Relaxed crystal structures

Cu3PdNbS4 (P-43m), relaxed in PBE:
{"group": "P-43m", "cell": {"a": 5.508}, "sites": [["Nb", "1a", 0, 0, 0], ["Cu", "3d", 0.5, 0, 0], ["Pd", "1b", 0.5, 0.5, 0.5], ["S", "4e", 0.2455, 0.2455, 0.2455]]}

Cu3PdNbS4 (P-42m), relaxed in PBE:
{"group": "P-42m", "cell": {"a": 5.466, "c": 5.588}, "sites": [["Nb", "1a", 0, 0, 0], ["Pd", "1c", 0, 0, 0.5], ["Cu", "2e", 0.5, 0, 0], ["Cu", "1b", 0.5, 0.5, 0.5], ["S", "4n", 0.2548, 0.2548, 0.2373]]}

NaCu2NbS4 (Ama2), relaxed in PBE:
{"group": "Ama2", "cell": {"a": 7.709, "b": 18.523, "c": 5.585}, "sites": [["Cu", "4a", 0, 0, -0.0132], ["Nb", "4b", 0.25, 0.1095, 0.0002], ["Cu", "4b", 0.25, 0.1009, 0.5], ["S", "4b", 0.25, 0.0037, 0.2312], ["S", "4b", 0.25, 0.2047, 0.2595], ["S", "8c", 1.0092, 0.1034, 0.7539], ["Na", "4b", 0.75, 0.1689, 0.4693]]}

CuNbW2S6 (Amm2), relaxed in PBE:
{"group": "Amm2", "cell": {"a": 7.327, "b": 9.778, "c": 5.625}, "sites": [["Nb", "2a", 0, 0, 0], ["W", "4d", 0, 0.3284, 0.0147], ["Cu", "2b", 0.5, 0, 0.3651], ["S", "4c", 0.2066, 0, 0.3504], ["S", "8f", 0.2157, 0.1699, 0.8398]]}

CuNbW2S6 (C2), relaxed in PBE:
{"group": "C2", "cell": {"a": 9.75, "b": 5.639, "c": 8.347, "beta": 118.29}, "sites": [["Nb", "2a", 0, 0, 0], ["W", "4c", 0.336, -0.0074, 0.0005], ["Cu", "2b", 0, 0.8163, 0.5], ["S", "4c", 0.915, 0.8254, 0.2106], ["S", "4c", 0.2553, 0.8247, 0.2102], ["S", "4c", 0.0876, 0.3349, 0.2151]]}

Cu3NbS4 (P-42m), relaxed in PBE:
{"group": "P-42m", "cell": {"a": 5.493, "c": 5.182}, "sites": [["Nb", "1a", 0, 0, 0], ["Cu", "2e", 0.5, 0, 0], ["Cu", "1b", 0.5, 0.5, 0.5], ["S", "4n", 0.2492, 0.2492, 0.2488]]}

CuNbRe2S4 (P-1), relaxed in PBE:
{"group": "P-1", "cell": {"a": 6.56, "b": 6.588, "c": 6.605, "alpha": 96.82, "beta": 93.37, "gamma": 97.83}, "sites": [["Nb", "2i", 0.2212, 0.4035, 0.5437], ["Re", "2i", 0.5367, 0.2276, 0.3992], ["Re", "2i", 0.4121, 0.5431, 0.2277], ["S", "2i", 0.3739, 0.1278, 0.7083], ["S", "2i", 0.7195, 0.3754, 0.1192], ["S", "2i", 0.1532, 0.7206, 0.3776], ["S", "2i", 0.2107, 0.2, 0.1922], ["Cu", "2i", 0.1538, 0.9428, 0.9126]]}
